Relaxed structures: P6/mmm ThNi2(10-10) on P6/mmm LaGa2(10-11)

5 cells of ThNi2(10-10) on 3 of LaGa2(10-11), with [2-42-3] along [1-10-1]; the film is strained by +1.8% and −4.2% in the plane and +2.0% along its normal. The learned potential PET-MAD placed the film on the substrate, for up to three pairs of terminations. DFT then relaxed up to 6 Å on each side of the interface, with the rest of the substrate held and the rest of the film rigid, and the same atoms of each slab alone.

The interface (30 Ga, 15 La, 40 Ni and 20 Th atoms), relaxed in r2SCAN+rVV10:
105
Lattice="-6.4247 -5.7984 0 6.4247 -5.7984 0 0 0 40.32" pbc="T T F"
Ga -2.148 -7.488 7.262
Ga 2.135 -7.488 7.262
Ga -0.006 -1.689 7.262
La -0.004 -9.696 7.504
La -2.146 -3.897 7.504
La 2.137 -3.897 7.504
Ga -4.289 -6.402 7.914
Ga -0.006 -6.402 7.914
Ga 4.277 -6.402 7.914
Ga -4.288 -4.635 9.767
Ga -0.005 -4.635 9.767
Ga 4.278 -4.635 9.767
La -2.137 -7.13 10.417
La 2.146 -7.13 10.417
La 0.005 -1.331 10.417
Ga -0.005 -9.629 10.754
Ga -2.147 -3.83 10.754
Ga 2.136 -3.83 10.754
Ga 0 -8.04 12.671
Ga -2.142 -2.242 12.671
Ga 2.142 -2.242 12.671
La -4.283 -4.746 13.146
La 0 -4.746 13.146
La 4.283 -4.746 13.146
Ga -2.142 -7.25 13.622
Ga 2.142 -7.249 13.622
Ga 0 -1.451 13.622
Ga -2.148 -5.665 15.514
Ga 2.146 -5.648 15.514
Ga 0.002 -11.511 15.575
La 0.044 -8.168 16.008
La -2.176 -2.37 16.003
La 2.141 -2.356 16.035
Ga 4.299 -4.876 16.441
Ga -0.004 -4.84 16.413
Ga -4.294 -4.888 16.498
Ga -2.065 -8.878 18.123
Ga -0.064 -3.111 18.22
Ga 2.136 -8.952 18.302
La 2.149 -5.851 18.86
La -2.107 -5.686 18.878
La 0.021 -0.032 19.089
Ga 2.221 -2.535 19.456
Ga -0.094 -8.29 19.778
Ga -2.2 -2.486 19.98
Ni -2.235 -9.566 20.357
Ni 0.078 -3.583 20.482
Ni 2.139 -9.614 20.589
Ni -0.095 -6.089 20.978
Ni -2.239 -7.174 21.097
Ni 4.021 -6.059 21.052
Ni 2.072 -4.713 21.28
Ni -0.082 -10.209 21.45
Ni -1.957 -4.453 21.506
Ni 1.8 -2.256 21.721
Th 1.63 -7.808 22.45
Th -0.905 -1.208 22.715
Th -3.883 -5.633 22.797
Th -2.246 -9.133 22.983
Th 0.34 -4.418 23.222
Ni -1.099 -6.605 23.255
Ni 2.931 -5.746 23.51
Ni -2.436 -3.338 23.77
Ni 0.24 -10.299 23.873
Ni 1.637 -2.076 24.165
Ni 0.891 -6.372 25.012
Ni 2.065 -9.487 25.091
Ni -2.644 -7.215 25.07
Ni 4.707 -5.183 25.099
Ni -0.551 -2.613 25.137
Th -0.408 -8.487 26.292
Th 3.447 -7.327 26.292
Th -5.548 -6.168 26.292
Th -1.693 -5.008 26.292
Th 2.162 -3.848 26.292
Ni -2.976 -7.329 27.476
Ni 0.878 -6.17 27.476
Ni 4.733 -5.01 27.476
Ni -4.261 -3.85 27.476
Ni -0.407 -2.691 27.476
Ni 0.238 -10.231 28.686
Ni -1.047 -6.752 28.686
Ni 2.807 -5.593 28.686
Ni -2.332 -3.273 28.686
Ni 1.523 -2.113 28.686
Th -2.333 -9.069 29.805
Th 1.522 -7.909 29.805
Th -3.618 -5.59 29.805
Th 0.237 -4.43 29.805
Th -1.048 -0.951 29.805
Ni 0.242 -10.227 31.062
Ni -1.043 -6.748 31.062
Ni 2.812 -5.589 31.062
Ni -2.328 -3.269 31.062
Ni 1.527 -2.11 31.062
Ni -2.967 -7.337 32.478
Ni 0.888 -6.177 32.478
Ni 4.743 -5.017 32.478
Ni -4.252 -3.858 32.478
Ni -0.397 -2.698 32.478
Th -0.399 -8.49 33.148
Th 3.455 -7.33 33.148
Th -5.539 -6.17 33.148
Th -1.684 -5.011 33.148
Th 2.17 -3.851 33.148

The strained slab of P6/mmm ThNi2(10-10) alone (40 Ni and 20 Th atoms), relaxed in r2SCAN+rVV10:
60
Lattice="-6.4247 -5.7984 0 6.4247 -5.7984 0 0 0 25.6" pbc="T T F"
Ni 0.692 -8.269 6.588
Ni 1.06 -4.283 6.568
Ni -1.755 -8.054 7.004
Ni 3.111 -8.563 7.109
Ni -1.328 -3.974 7.113
Ni 2.08 -6.36 7.15
Ni -0.351 -6.193 7.196
Ni 3.466 -4.483 7.165
Ni -0.491 -10.129 7.443
Ni 2.232 -2.361 7.414
Th 5.208 -6.824 8.134
Th -3.456 -5.609 8.056
Th 1.351 -8.121 9.02
Th 0.495 -4.281 9.004
Th -2.281 -9.023 9.257
Ni -2.284 -3.339 9.323
Ni 2.891 -5.697 9.44
Ni 0.437 -10.731 9.609
Ni -1.083 -6.598 9.574
Ni 1.369 -1.64 9.59
Ni 4.834 -5.297 10.95
Ni -4.005 -4.14 10.921
Ni -0.597 -2.436 10.923
Ni -3.082 -7.009 10.954
Ni 0.956 -6.168 11.017
Th -0.373 -8.483 12.168
Th 3.482 -7.324 12.168
Th -5.513 -6.164 12.168
Th -1.658 -5.005 12.168
Th 2.197 -3.845 12.168
Ni -2.941 -7.326 13.353
Ni 0.914 -6.166 13.353
Ni 4.769 -5.006 13.353
Ni -4.226 -3.847 13.353
Ni -0.371 -2.687 13.353
Ni 0.273 -10.228 14.562
Ni -1.012 -6.749 14.562
Ni 2.843 -5.589 14.562
Ni -2.297 -3.269 14.562
Ni 1.558 -2.11 14.562
Th -2.297 -9.065 15.681
Th 1.558 -7.905 15.681
Th -3.582 -5.586 15.681
Th 0.273 -4.426 15.681
Th -1.012 -0.947 15.681
Ni 0.277 -10.224 16.939
Ni -1.007 -6.745 16.939
Ni 2.847 -5.585 16.939
Ni -2.292 -3.266 16.939
Ni 1.562 -2.106 16.939
Ni -2.931 -7.333 18.355
Ni 0.924 -6.173 18.355
Ni 4.778 -5.014 18.355
Ni -4.216 -3.854 18.355
Ni -0.361 -2.694 18.355
Th -0.364 -8.486 19.024
Th 3.491 -7.326 19.024
Th -5.504 -6.167 19.024
Th -1.649 -5.007 19.024
Th 2.206 -3.847 19.024

The interface (30 Ga, 15 La, 40 Ni and 20 Th atoms), relaxed in r2SCAN+rVV10:
105
Lattice="-6.4247 -5.7984 0 6.4247 -5.7984 0 0 0 40.32" pbc="T T F"
Ga -2.148 -7.488 6.977
Ga 2.135 -7.488 6.977
Ga -0.006 -1.689 6.977
La -0.004 -9.696 7.219
La -2.146 -3.897 7.219
La 2.137 -3.897 7.219
Ga -4.289 -6.402 7.629
Ga -0.006 -6.402 7.629
Ga 4.277 -6.402 7.629
Ga -4.288 -4.635 9.483
Ga -0.005 -4.635 9.483
Ga 4.278 -4.635 9.483
La -2.137 -7.13 10.132
La 2.146 -7.13 10.132
La 0.005 -1.331 10.132
Ga -0.005 -9.629 10.469
Ga -2.147 -3.83 10.469
Ga 2.136 -3.83 10.469
Ga 0 -8.04 12.387
Ga -2.142 -2.242 12.387
Ga 2.142 -2.242 12.387
La -4.283 -4.746 12.862
La 0 -4.746 12.862
La 4.283 -4.746 12.862
Ga -2.142 -7.25 13.337
Ga 2.142 -7.249 13.337
Ga 0 -1.451 13.337
Ga 0.01 -11.471 15.226
Ga -2.142 -5.644 15.211
Ga 2.135 -5.629 15.198
La 0.037 -8.165 15.732
La 2.126 -2.37 15.71
La -2.135 -2.384 15.812
Ga -0.017 -4.769 16.14
Ga 4.306 -4.825 16.093
Ga -4.292 -4.822 16.168
Ga -2.067 -8.983 17.961
Ga 2.159 -9.064 18.224
La 2.218 -5.761 18.416
Ga -0.005 -3.547 18.385
La -2.261 -5.797 18.478
La -0.023 -0.031 18.515
Ga 2.192 -2.404 18.988
Ga 0.005 -8.071 19.096
Ga -2.085 -2.556 19.422
Ni 3.683 -4.053 20.12
Ni -0.236 -5.874 20.236
Ni 1.188 -9.798 20.413
Ni 4.036 -6.315 20.509
Ni -4.483 -6.526 20.676
Th 0.73 -3.47 21.587
Th -1.931 -8.091 21.711
Th 1.772 -7.101 21.743
Th -3.058 -4.63 21.883
Th 5.974 -5.662 22.038
Ni -1.88 -2.298 22.161
Ni 3.196 -4.737 22.423
Ni -0.601 -5.812 22.652
Ni 0.781 -9.25 22.939
Ni -4.543 -7.019 23.049
Ni -1.382 -9.797 24.014
Ni 2.912 -8.622 23.982
Ni 1.374 -5.211 23.96
Ni -0.255 -1.903 23.973
Ni -2.444 -6.462 24.052
Th 0.084 -7.554 25.227
Th 3.888 -6.367 25.205
Th -1.206 -4.101 25.216
Th 2.571 -2.964 25.186
Th -5.074 -5.229 25.294
Ni -1.226 -9.879 26.39
Ni 2.629 -8.72 26.39
Ni -2.511 -6.4 26.39
Ni 1.344 -5.241 26.39
Ni 0.059 -1.762 26.39
Ni 0.703 -9.297 27.612
Ni -4.437 -6.978 27.612
Ni -0.582 -5.818 27.612
Ni 3.273 -4.658 27.612
Ni -1.867 -2.339 27.612
Th -1.881 -8.142 28.746
Th 1.974 -6.983 28.746
Th 5.829 -5.823 28.746
Th -3.166 -4.663 28.746
Th 0.689 -3.504 28.746
Ni 0.691 -9.307 29.968
Ni -4.449 -6.988 29.968
Ni -0.594 -5.828 29.968
Ni 3.26 -4.669 29.968
Ni -1.879 -2.349 29.968
Ni -1.238 -9.888 31.136
Ni 2.617 -8.728 31.136
Ni -2.522 -6.409 31.136
Ni 1.332 -5.249 31.136
Ni 0.047 -1.77 31.136
Th 0.027 -7.576 32.34
Th 3.881 -6.416 32.34
Th -5.113 -5.257 32.34
Th -1.258 -4.097 32.34
Th 2.596 -2.937 32.34
Ni -1.279 -9.917 33.415
Ni 2.576 -8.757 33.415
Ni -2.564 -6.438 33.415
Ni 1.291 -5.278 33.415
Ni 0.006 -1.799 33.415

The strained slab of P6/mmm ThNi2(10-10) alone (40 Ni and 20 Th atoms), relaxed in r2SCAN+rVV10:
60
Lattice="-6.4247 -5.7984 0 6.4247 -5.7984 0 0 0 25.92" pbc="T T F"
Ni 0.93 -9.825 6.5
Ni 4.272 -7.613 6.499
Ni -4.612 -6.41 6.48
Ni 3.392 -5.237 6.472
Ni -0.671 -5.856 6.56
Th -1.871 -8.101 7.549
Th 0.701 -3.492 7.57
Th 1.907 -6.986 7.687
Th -3.092 -4.631 7.683
Th 5.837 -5.808 7.814
Ni 3.22 -4.408 8.637
Ni 0.656 -9.162 8.738
Ni -4.354 -7.162 8.672
Ni -1.796 -2.438 8.734
Ni -0.549 -5.777 8.891
Ni -1.289 -9.752 9.976
Ni 2.644 -8.692 9.978
Ni -2.522 -6.437 9.982
Ni 1.416 -5.13 9.985
Ni 0.144 -1.827 9.979
Th 0.102 -7.513 11.18
Th 3.95 -6.351 11.192
Th -5.06 -5.203 11.19
Th -1.204 -4.042 11.178
Th 2.664 -2.875 11.174
Ni -1.181 -9.83 12.373
Ni 2.674 -8.67 12.373
Ni -2.466 -6.351 12.373
Ni 1.389 -5.191 12.373
Ni 0.104 -1.712 12.373
Ni 0.747 -9.248 13.595
Ni -4.392 -6.928 13.595
Ni -0.538 -5.769 13.595
Ni 3.317 -4.609 13.595
Ni -1.823 -2.29 13.595
Th -1.837 -8.093 14.729
Th 2.018 -6.933 14.729
Th 5.873 -5.774 14.729
Th -3.122 -4.614 14.729
Th 0.733 -3.454 14.729
Ni 0.735 -9.258 15.951
Ni -4.405 -6.939 15.951
Ni -0.55 -5.779 15.951
Ni 3.305 -4.619 15.951
Ni -1.835 -2.3 15.951
Ni -1.193 -9.838 17.12
Ni 2.662 -8.679 17.12
Ni -2.478 -6.359 17.12
Ni 1.377 -5.2 17.12
Ni 0.092 -1.721 17.12
Th 0.071 -7.527 18.323
Th 3.926 -6.367 18.323
Th -5.069 -5.207 18.323
Th -1.214 -4.048 18.323
Th 2.641 -2.888 18.323
Ni -1.235 -9.868 19.398
Ni 2.62 -8.708 19.398
Ni -2.52 -6.389 19.398
Ni 1.335 -5.229 19.398
Ni 0.05 -1.75 19.398

The interface (30 Ga, 15 La, 40 Ni and 20 Th atoms), relaxed in r2SCAN+rVV10:
105
Lattice="-6.4247 -5.7984 0 6.4247 -5.7984 0 0 0 40.32" pbc="T T F"
Ga -2.148 -7.488 6.795
Ga 2.135 -7.488 6.795
Ga -0.006 -1.689 6.795
La -0.004 -9.696 7.037
La -2.146 -3.897 7.037
La 2.137 -3.897 7.037
Ga -4.289 -6.402 7.447
Ga -0.006 -6.402 7.447
Ga 4.277 -6.402 7.447
Ga -4.288 -4.635 9.3
Ga -0.005 -4.635 9.3
Ga 4.278 -4.635 9.3
La -2.137 -7.13 9.95
La 2.146 -7.13 9.95
La 0.005 -1.331 9.95
Ga -0.005 -9.629 10.287
Ga -2.147 -3.83 10.287
Ga 2.136 -3.83 10.287
Ga 0 -8.04 12.204
Ga -2.142 -2.242 12.204
Ga 2.142 -2.242 12.204
La -4.283 -4.746 12.679
La 0 -4.746 12.679
La 4.283 -4.746 12.679
Ga -2.142 -7.25 13.155
Ga 2.142 -7.249 13.155
Ga 0 -1.451 13.155
Ga 2.136 -5.658 15.048
Ga 0.01 -11.488 15.063
Ga -2.145 -5.681 15.074
La -0.017 -8.151 15.587
La -2.155 -2.352 15.556
La 2.154 -2.362 15.6
Ga -4.285 -4.844 15.975
Ga -0.025 -4.796 15.956
Ga 4.314 -4.825 15.961
Ga -2.09 -9.08 17.937
Ga 2.073 -9.08 17.924
Ga -0.034 -3.33 17.988
La 2.186 -5.776 18.191
La -6.301 -5.821 18.323
La -2.129 -5.727 18.319
Ga -2.237 -2.212 18.738
Ga 2.154 -2.636 19.035
Ga -0.074 -8.147 19.136
Ni 3.534 -7.02 20.961
Th 4.682 -4.609 21.012
Th 2.239 -9.396 21.075
Th -0.296 -2.42 21.142
Th 0.859 -5.875 21.208
Th -2.907 -6.992 21.335
Ni 2.217 -3.5 21.504
Ni -1.634 -4.744 21.744
Ni -0.244 -8.244 21.758
Ni -5.687 -5.805 21.92
Ni 2.071 -7.5 23.04
Ni 4.9 -6.54 23.044
Ni -2.283 -8.778 23.191
Ni 0.367 -4.103 23.198
Ni -3.63 -5.278 23.287
Th 0.274 -9.898 24.354
Th -0.95 -6.455 24.462
Th 2.847 -5.231 24.477
Th -2.248 -2.987 24.485
Th 1.522 -1.787 24.457
Ni 1.559 -7.6 25.469
Ni 5.419 -6.396 25.468
Ni -2.298 -8.762 25.584
Ni -3.576 -5.274 25.644
Ni 0.285 -4.13 25.596
Ni -0.364 -8.171 26.821
Ni 3.491 -7.011 26.821
Ni -5.504 -5.852 26.821
Ni -1.649 -4.692 26.821
Ni 2.206 -3.532 26.821
Th 2.203 -9.331 28.005
Th -2.937 -7.012 28.005
Th 0.918 -5.852 28.005
Th 4.773 -4.693 28.005
Th -0.367 -2.373 28.005
Ni -0.374 -8.18 29.157
Ni 3.481 -7.021 29.157
Ni -5.514 -5.861 29.157
Ni -1.659 -4.701 29.157
Ni 2.196 -3.542 29.157
Ni -2.302 -8.759 30.307
Ni 1.553 -7.6 30.307
Ni 5.407 -6.44 30.307
Ni -3.587 -5.28 30.307
Ni 0.268 -4.121 30.307
Th 0.271 -9.92 31.603
Th -1.014 -6.441 31.603
Th 2.84 -5.282 31.603
Th -2.299 -2.962 31.603
Th 1.555 -1.803 31.603
Ni -2.298 -8.768 32.641
Ni 1.556 -7.608 32.641
Ni 5.411 -6.448 32.641
Ni -3.583 -5.289 32.641
Ni 0.271 -4.129 32.641
Ni -0.371 -8.187 33.644
Ni 3.484 -7.027 33.644
Ni -5.511 -5.867 33.644
Ni -1.656 -4.708 33.644
Ni 2.199 -3.548 33.644

The strained slab of P6/mmm ThNi2(10-10) alone (40 Ni and 20 Th atoms), relaxed in r2SCAN+rVV10:
60
Lattice="-6.4247 -5.7984 0 6.4247 -5.7984 0 0 0 25.6" pbc="T T F"
Th 2.234 -9.267 6.55
Th -2.907 -6.947 6.551
Th 0.947 -5.788 6.551
Th 4.803 -4.628 6.55
Th -0.336 -2.309 6.551
Ni -0.337 -8.109 7.08
Ni 3.517 -6.948 7.082
Ni -5.477 -5.789 7.08
Ni -1.623 -4.629 7.077
Ni 2.232 -3.47 7.081
Ni -2.267 -8.693 8.598
Ni 1.587 -7.533 8.598
Ni 5.442 -6.372 8.598
Ni -3.552 -5.213 8.597
Ni 0.301 -4.054 8.597
Th 0.317 -9.851 9.817
Th -0.969 -6.372 9.818
Th 2.886 -5.213 9.817
Th -2.253 -2.893 9.817
Th 1.602 -1.733 9.817
Ni -2.233 -8.687 11.004
Ni 1.622 -7.527 11.005
Ni 5.477 -6.368 11.005
Ni -3.518 -5.208 11.004
Ni 0.337 -4.048 11.004
Ni -0.305 -8.106 12.225
Ni 3.55 -6.946 12.225
Ni -5.444 -5.787 12.225
Ni -1.589 -4.627 12.225
Ni 2.265 -3.467 12.225
Th 2.262 -9.266 13.409
Th -2.877 -6.947 13.409
Th 0.977 -5.787 13.409
Th 4.832 -4.627 13.409
Th -0.307 -2.308 13.409
Ni -0.314 -8.115 14.561
Ni 3.54 -6.955 14.561
Ni -5.454 -5.796 14.561
Ni -1.599 -4.636 14.561
Ni 2.255 -3.476 14.561
Ni -2.243 -8.694 15.711
Ni 1.612 -7.534 15.711
Ni 5.467 -6.375 15.711
Ni -3.528 -5.215 15.711
Ni 0.327 -4.055 15.711
Th 0.33 -9.855 17.007
Th -0.955 -6.376 17.007
Th 2.9 -5.216 17.007
Th -2.24 -2.897 17.007
Th 1.615 -1.737 17.007
Ni -2.239 -8.702 18.045
Ni 1.616 -7.543 18.045
Ni 5.471 -6.383 18.045
Ni -3.524 -5.223 18.045
Ni 0.331 -4.064 18.045
Ni -0.312 -8.121 19.048
Ni 3.543 -6.962 19.048
Ni -5.452 -5.802 19.048
Ni -1.597 -4.642 19.048
Ni 2.258 -3.483 19.048
